Relaxed surfaces of CaRuO3 (Pnma)

Miller indices refer to the conventional cell with roughly a = 5.5 Å, b = 7.6 Å, c = 5.3 Å. A slab's termination, or an adsorbate's site, needn't be the most stable one. Unless it was free, the lattice is the bulk crystal's, which may come from another functional.

A (010) slab (4 Ca, 12 O and 4 Ru atoms, net moment 5.7 μB), relaxed in RPBE with the first 10 atoms held:
20
Lattice="5.4442 0 0 0 5.6298 0 0 0 21.2398" pbc="T T F"
O 0.395 0.146 6.26
O 2.327 2.961 6.26
Ca 0.091 2.457 6.514
Ca 2.632 5.272 6.514
O 3.804 1.142 7.829
O 4.362 3.957 7.829
Ru 0 0 8.207
Ru 2.722 2.815 8.207
O 1.082 1.673 8.586
O 1.64 4.488 8.586
O 3.322 2.62 10.146
O 4.845 5.435 10.146
Ca 2.58 0.281 10.273
Ca 0.142 3.096 10.273
O 1.26 1.584 11.772
O 1.462 4.399 11.772
Ru 5.32 0.097 12.048
Ru 2.847 2.912 12.048
O 4.012 1.42 12.488
O 4.154 4.235 12.488

A (010) slab (8 Ca, 24 O and 8 Ru atoms, net moment 13.1 μB), relaxed in RPBE with the first 20 atoms held:
40
Lattice="5.4442 0 0 0 5.6298 0 0 0 29.0283" pbc="T T F"
O 0.401 0.149 6.238
O 2.321 2.964 6.238
Ca 0.102 2.446 6.482
Ca 2.62 5.26 6.482
O 3.79 1.125 7.791
O 4.376 3.94 7.791
Ru 2.74 2.799 8.178
Ru 5.426 5.614 8.178
O 1.047 1.704 8.545
O 1.675 4.519 8.545
Ca 2.642 0.324 10.154
O 3.237 2.663 10.154
Ca 0.08 3.139 10.154
O 4.929 5.478 10.154
O 1.082 1.673 11.723
O 1.64 4.488 11.723
Ru 0 0 12.101
Ru 2.722 2.815 12.101
O 3.804 1.142 12.48
O 4.362 3.957 12.48
O 0.537 0.162 14.044
O 2.185 2.977 14.044
Ca 5.359 2.496 14.054
Ca 2.807 5.311 14.054
O 3.839 1.17 15.581
O 4.327 3.985 15.581
Ru 5.441 0.011 15.998
Ru 2.726 2.826 15.998
O 1.109 1.655 16.421
O 1.613 4.47 16.421
O 3.349 2.594 17.897
O 4.818 5.409 17.897
Ca 2.568 0.298 18.017
Ca 0.154 3.113 18.017
O 1.267 1.607 19.555
O 1.455 4.422 19.555
Ru 5.322 0.122 19.797
Ru 2.844 2.937 19.797
O 4.017 1.442 20.231
O 4.149 4.257 20.231

A (010) slab (8 Ca, 24 O and 8 Ru atoms, net moment 13.2 μB), relaxed in RPBE with the first 20 atoms held:
40
Lattice="5.4442 0 0 0 5.6298 0 0 0 29.0283" pbc="T T F"
O 4.019 1.432 6.295
O 4.147 4.247 6.295
Ru 5.324 0.11 6.727
Ru 2.842 2.925 6.727
O 1.268 1.594 6.991
O 1.454 4.409 6.991
Ca 2.576 0.29 8.524
Ca 0.146 3.105 8.524
O 3.336 2.592 8.627
O 4.83 5.407 8.627
O 1.082 1.673 10.154
O 1.64 4.488 10.154
Ru 0 0 10.533
Ru 2.722 2.815 10.533
O 3.804 1.142 10.911
O 4.362 3.957 10.911
O 0.515 0.152 12.48
Ca 5.364 2.491 12.48
O 2.207 2.967 12.48
Ca 2.802 5.306 12.48
O 3.8 1.134 14.056
O 4.366 3.949 14.056
Ru 2.728 2.81 14.427
Ru 5.438 5.625 14.427
O 1.083 1.668 14.809
O 1.639 4.483 14.809
Ca 2.641 0.328 16.341
Ca 0.081 3.143 16.341
O 3.216 2.673 16.383
O 4.95 5.488 16.383
O 1.043 1.721 17.985
O 1.679 4.536 17.985
Ru 2.737 2.809 18.352
Ru 5.429 5.624 18.352
O 3.794 1.14 18.742
O 4.373 3.955 18.742
Ca 0.098 2.459 20.042
Ca 2.624 5.273 20.042
O 0.401 0.159 20.289
O 2.321 2.974 20.289

A (010) slab with H added as an adsorbate (16 Ca, 1 H, 48 O and 16 Ru atoms, net moment 21.8 μB), relaxed in RPBE with the first 40 atoms held:
81
Lattice="5.4442 5.6298 0 -5.4442 5.6298 0 0 0 29.0283" pbc="T T F"
O 2.321 2.964 6.238
O -5.043 5.779 6.238
O 0.401 5.779 6.238
O 2.321 8.594 6.238
Ca 0.102 2.446 6.482
Ca -2.824 5.26 6.482
Ca 2.62 5.26 6.482
Ca 0.102 8.075 6.482
O -1.068 3.94 7.791
O -1.654 6.755 7.791
O 3.79 6.755 7.791
O -1.068 9.57 7.791
Ru -2.704 2.799 8.178
Ru -0.018 5.614 8.178
Ru 5.426 5.614 8.178
Ru -2.704 8.428 8.178
O 1.047 1.704 8.545
O -3.769 4.519 8.545
O 1.675 4.519 8.545
O 1.047 7.334 8.545
O -2.207 2.663 10.154
Ca 0.08 3.139 10.154
O -0.515 5.478 10.154
O 4.929 5.478 10.154
Ca -2.802 5.954 10.154
Ca 2.642 5.954 10.154
O -2.207 8.293 10.154
Ca 0.08 8.769 10.154
O 1.082 1.673 11.723
O -3.804 4.488 11.723
O 1.64 4.488 11.723
O 1.082 7.303 11.723
Ru 0 0 12.101
Ru -2.722 2.815 12.101
Ru 2.722 2.815 12.101
Ru 0 5.63 12.101
O -1.082 3.957 12.48
O -1.64 6.772 12.48
O 3.804 6.772 12.48
O -1.082 9.587 12.48
Ca -0.087 2.509 14.046
O 2.195 2.967 14.047
Ca -2.633 5.315 14.048
Ca 2.806 5.304 14.046
O -4.915 5.799 14.049
O 0.526 5.776 14.04
O 2.196 8.618 14.037
Ca -0.078 8.119 14.057
O -1.117 3.984 15.565
O -1.622 6.788 15.601
O 3.814 6.783 15.602
O -1.097 9.602 15.599
Ru 0.011 0.033 16
Ru -2.722 2.83 15.994
Ru 2.716 2.824 16.006
Ru -0.019 5.64 16.01
O 1.084 7.307 16.315
O 1.102 1.667 16.446
O -3.815 4.492 16.424
O 1.6 4.461 16.417
O -2.081 2.684 17.893
O -0.603 5.382 17.92
O 4.867 5.439 17.894
Ca 2.641 5.919 17.887
O -2.116 8.197 17.915
Ca 0.101 8.792 17.865
Ca -2.853 5.923 18.035
Ca 0.175 3.124 18.057
O 1.233 7.253 19.172
O 1.51 4.462 19.583
O 1.274 1.608 19.674
O -3.924 4.393 19.654
Ru 0.014 5.82 19.789
Ru 2.708 8.445 19.775
Ru -2.568 8.55 19.838
Ru -0.079 0.103 19.865
O -1.345 7.038 20.233
O 3.93 7.022 20.214
O -1.236 9.848 20.248
O -1.18 4.145 20.411
H -0.605 3.597 20.972

A (010) slab (16 Ca, 48 O and 16 Ru atoms, net moment 20.6 μB), relaxed in RPBE with the first 40 atoms held:
80
Lattice="5.4442 5.6298 0 -5.4442 5.6298 0 0 0 29.0283" pbc="T T F"
O 2.321 2.964 6.238
O -5.043 5.779 6.238
O 0.401 5.779 6.238
O 2.321 8.594 6.238
Ca 0.102 2.446 6.482
Ca -2.824 5.26 6.482
Ca 2.62 5.26 6.482
Ca 0.102 8.075 6.482
O -1.068 3.94 7.791
O -1.654 6.755 7.791
O 3.79 6.755 7.791
O -1.068 9.57 7.791
Ru -2.704 2.799 8.178
Ru -0.018 5.614 8.178
Ru 5.426 5.614 8.178
Ru -2.704 8.428 8.178
O 1.047 1.704 8.545
O -3.769 4.519 8.545
O 1.675 4.519 8.545
O 1.047 7.334 8.545
O -2.207 2.663 10.154
Ca 0.08 3.139 10.154
O -0.515 5.478 10.154
O 4.929 5.478 10.154
Ca -2.802 5.954 10.154
Ca 2.642 5.954 10.154
O -2.207 8.293 10.154
Ca 0.08 8.769 10.154
O 1.082 1.673 11.723
O -3.804 4.488 11.723
O 1.64 4.488 11.723
O 1.082 7.303 11.723
Ru 0 0 12.101
Ru -2.722 2.815 12.101
Ru 2.722 2.815 12.101
Ru 0 5.63 12.101
O -1.082 3.957 12.48
O -1.64 6.772 12.48
O 3.804 6.772 12.48
O -1.082 9.587 12.48
Ca -0.085 2.499 14.049
O 2.191 2.972 14.043
O -4.906 5.792 14.045
O 0.537 5.792 14.044
Ca -0.085 8.13 14.049
O 2.191 8.601 14.043
Ca -2.632 5.312 14.052
Ca 2.812 5.312 14.052
O -1.113 3.987 15.565
O -1.596 6.805 15.571
O 3.849 6.804 15.57
O -1.113 9.617 15.565
Ru 0 0.017 15.997
Ru -2.715 2.831 15.999
Ru 2.73 2.83 16
Ru 0 5.646 15.997
O 1.117 1.653 16.433
O -3.827 4.47 16.415
O 1.617 4.472 16.415
O 1.117 7.284 16.432
O -2.085 2.581 17.887
O -0.623 5.401 17.873
O 4.821 5.401 17.874
O -2.082 8.212 17.888
Ca 0.157 3.114 18.013
Ca -2.867 5.925 18.016
Ca 2.577 5.923 18.015
Ca 0.16 8.744 18.015
O -3.987 4.426 19.532
O 1.457 4.426 19.528
O 1.277 1.612 19.58
O 1.275 7.242 19.586
Ru -0.102 0.118 19.79
Ru -2.598 2.928 19.788
Ru -0.101 5.749 19.79
Ru -2.597 8.558 19.788
O -1.3 4.253 20.196
O -1.426 7.058 20.211
O 4.02 7.059 20.209
O -1.301 9.884 20.198

A (010) slab with CH3 added as an adsorbate (1 C, 16 Ca, 3 H, 48 O and 16 Ru atoms, net moment 21.7 μB), relaxed in RPBE with the first 40 atoms held:
84
Lattice="5.4442 5.6298 0 -5.4442 5.6298 0 0 0 29.0283" pbc="T T F"
O 2.321 2.964 6.238
O -5.043 5.779 6.238
O 0.401 5.779 6.238
O 2.321 8.594 6.238
Ca 0.102 2.446 6.482
Ca -2.824 5.26 6.482
Ca 2.62 5.26 6.482
Ca 0.102 8.075 6.482
O -1.068 3.94 7.791
O -1.654 6.755 7.791
O 3.79 6.755 7.791
O -1.068 9.57 7.791
Ru -2.704 2.799 8.178
Ru -0.018 5.614 8.178
Ru 5.426 5.614 8.178
Ru -2.704 8.428 8.178
O 1.047 1.704 8.545
O -3.769 4.519 8.545
O 1.675 4.519 8.545
O 1.047 7.334 8.545
O -2.207 2.663 10.154
Ca 0.08 3.139 10.154
O -0.515 5.478 10.154
O 4.929 5.478 10.154
Ca -2.802 5.954 10.154
Ca 2.642 5.954 10.154
O -2.207 8.293 10.154
Ca 0.08 8.769 10.154
O 1.082 1.673 11.723
O -3.804 4.488 11.723
O 1.64 4.488 11.723
O 1.082 7.303 11.723
Ru 0 0 12.101
Ru -2.722 2.815 12.101
Ru 2.722 2.815 12.101
Ru 0 5.63 12.101
O -1.082 3.957 12.48
O -1.64 6.772 12.48
O 3.804 6.772 12.48
O -1.082 9.587 12.48
O 2.184 2.973 14.045
Ca -2.654 5.314 14.036
O 0.521 5.787 14.039
O 2.19 8.602 14.049
Ca -0.095 2.489 14.058
Ca 2.811 5.316 14.06
O -4.925 5.782 14.051
Ca -0.095 8.135 14.062
O -1.624 6.8 15.538
O -1.131 4.001 15.554
O 3.835 6.811 15.565
O -1.139 9.625 15.568
Ru -0.013 0.017 16.024
Ru -2.735 2.834 16.012
Ru 2.708 2.826 16.007
Ru -0.036 5.633 15.987
O 1.091 1.665 16.432
O 1.609 4.471 16.423
O 1.091 7.296 16.418
O -3.841 4.477 16.457
O -0.531 5.487 17.83
O -2.119 2.59 17.871
O 4.784 5.386 17.902
O -2.115 8.234 17.851
Ca 2.521 5.93 18.037
Ca 0.131 3.157 18.055
Ca -2.797 5.915 18.059
Ca 0.13 8.706 18.057
O 1.259 1.606 19.537
O -3.985 4.434 19.607
O 1.48 4.409 19.639
O 1.278 7.25 19.649
Ru 5.333 5.73 19.793
Ru -2.619 2.931 19.851
Ru 2.815 2.918 19.854
Ru -0.046 5.748 20.079
O -1.279 4.242 20.202
O 4.028 7.048 20.206
O -1.444 7.054 20.204
O -1.265 9.845 20.236
C 0.455 5.805 22.1
H 1.534 5.628 22.18
H 0.191 6.797 22.484
H -0.114 5.019 22.613

A (010) slab with CH3 added as an adsorbate (1 C, 16 Ca, 3 H, 48 O and 16 Ru atoms, net moment 21.8 μB), relaxed in RPBE with the first 40 atoms held:
84
Lattice="5.4442 5.6298 0 -5.4442 5.6298 0 0 0 29.0283" pbc="T T F"
O 2.321 2.964 6.238
O -5.043 5.779 6.238
O 0.401 5.779 6.238
O 2.321 8.594 6.238
Ca 0.102 2.446 6.482
Ca -2.824 5.26 6.482
Ca 2.62 5.26 6.482
Ca 0.102 8.075 6.482
O -1.068 3.94 7.791
O -1.654 6.755 7.791
O 3.79 6.755 7.791
O -1.068 9.57 7.791
Ru -2.704 2.799 8.178
Ru -0.018 5.614 8.178
Ru 5.426 5.614 8.178
Ru -2.704 8.428 8.178
O 1.047 1.704 8.545
O -3.769 4.519 8.545
O 1.675 4.519 8.545
O 1.047 7.334 8.545
O -2.207 2.663 10.154
Ca 0.08 3.139 10.154
O -0.515 5.478 10.154
O 4.929 5.478 10.154
Ca -2.802 5.954 10.154
Ca 2.642 5.954 10.154
O -2.207 8.293 10.154
Ca 0.08 8.769 10.154
O 1.082 1.673 11.723
O -3.804 4.488 11.723
O 1.64 4.488 11.723
O 1.082 7.303 11.723
Ru 0 0 12.101
Ru -2.722 2.815 12.101
Ru 2.722 2.815 12.101
Ru 0 5.63 12.101
O -1.082 3.957 12.48
O -1.64 6.772 12.48
O 3.804 6.772 12.48
O -1.082 9.587 12.48
O 2.196 2.988 14.037
Ca -2.637 5.305 14.048
Ca 2.811 5.316 14.048
O -4.916 5.777 14.038
O 0.528 5.801 14.05
Ca -0.087 8.14 14.046
O 2.195 8.595 14.048
Ca -0.078 2.487 14.058
O -1.121 9.621 15.549
O -1.098 3.973 15.6
O -1.629 6.785 15.609
O 3.824 6.788 15.602
Ru -2.729 2.822 16.008
Ru 2.724 2.835 15.994
Ru 5.424 5.635 16.009
Ru 0.013 5.664 16
O 1.086 1.676 16.311
O -3.844 4.46 16.413
O 1.63 4.495 16.425
O 1.101 7.298 16.451
O -2.117 2.562 17.915
Ca 0.099 3.156 17.859
O -0.574 5.43 17.895
O 4.839 5.372 17.919
Ca -2.796 5.929 17.874
O -2.071 8.357 17.889
Ca 2.591 5.914 18.045
Ca 0.187 8.739 18.089
O 1.25 1.623 19.146
O -3.927 4.469 19.568
O 1.495 4.386 19.684
O 1.289 7.228 19.677
Ru 0.018 0.199 19.772
Ru 2.707 2.83 19.775
Ru -2.571 2.932 19.835
Ru -0.087 5.738 19.863
O -1.328 1.429 20.232
O -1.521 7.022 20.185
O -1.248 4.228 20.256
O -1.183 9.812 20.429
C -1.095 9.748 21.859
H -1.279 8.718 22.208
H -0.078 10.023 22.191
H 3.624 4.804 22.328

A (010) slab with CH3 added as an adsorbate (1 C, 16 Ca, 3 H, 48 O and 16 Ru atoms, net moment 21.3 μB), relaxed in RPBE with the first 40 atoms held:
84
Lattice="5.4442 5.6298 0 -5.4442 5.6298 0 0 0 29.0283" pbc="T T F"
O 2.321 2.964 6.238
O -5.043 5.779 6.238
O 0.401 5.779 6.238
O 2.321 8.594 6.238
Ca 0.102 2.446 6.482
Ca -2.824 5.26 6.482
Ca 2.62 5.26 6.482
Ca 0.102 8.075 6.482
O -1.068 3.94 7.791
O -1.654 6.755 7.791
O 3.79 6.755 7.791
O -1.068 9.57 7.791
Ru -2.704 2.799 8.178
Ru -0.018 5.614 8.178
Ru 5.426 5.614 8.178
Ru -2.704 8.428 8.178
O 1.047 1.704 8.545
O -3.769 4.519 8.545
O 1.675 4.519 8.545
O 1.047 7.334 8.545
O -2.207 2.663 10.154
Ca 0.08 3.139 10.154
O -0.515 5.478 10.154
O 4.929 5.478 10.154
Ca -2.802 5.954 10.154
Ca 2.642 5.954 10.154
O -2.207 8.293 10.154
Ca 0.08 8.769 10.154
O 1.082 1.673 11.723
O -3.804 4.488 11.723
O 1.64 4.488 11.723
O 1.082 7.303 11.723
Ru 0 0 12.101
Ru -2.722 2.815 12.101
Ru 2.722 2.815 12.101
Ru 0 5.63 12.101
O -1.082 3.957 12.48
O -1.64 6.772 12.48
O 3.804 6.772 12.48
O -1.082 9.587 12.48
O 2.194 2.969 14.044
Ca 2.794 5.312 14.042
O -4.918 5.789 14.032
O 2.189 8.598 14.043
Ca -0.09 2.504 14.062
Ca -2.633 5.313 14.065
O 0.526 5.789 14.055
Ca -0.09 8.123 14.054
O -1.128 3.987 15.573
O -1.598 6.81 15.582
O 3.828 6.8 15.551
O -1.12 9.626 15.556
Ru 2.718 2.835 16.01
Ru -0.007 5.645 16.022
Ru 5.415 5.633 15.987
Ru 2.711 8.453 16.007
O 1.101 1.66 16.41
O -3.83 4.472 16.399
O 1.615 4.477 16.432
O 1.104 7.29 16.448
O 4.908 5.477 17.823
O -2.099 2.601 17.893
O -0.643 5.391 17.888
O -2.099 8.206 17.904
Ca 0.152 3.072 18.043
Ca -2.912 5.918 18.019
Ca 0.147 8.793 18.048
Ca 2.656 5.905 18.054
O 1.463 4.419 19.54
O 1.298 1.612 19.633
O -3.961 4.408 19.562
O 1.288 7.224 19.582
Ru -2.594 2.919 19.822
Ru -0.094 5.738 19.794
Ru -2.584 8.55 19.821
Ru -0.024 0.122 20.065
O -1.285 4.246 20.229
O -1.404 7.053 20.238
O 4.042 7.063 20.219
O -1.278 9.886 20.179
C -4.915 5.733 22.074
H -3.825 5.83 22.124
H 0.196 10.409 22.502
H 0.034 0.949 22.566
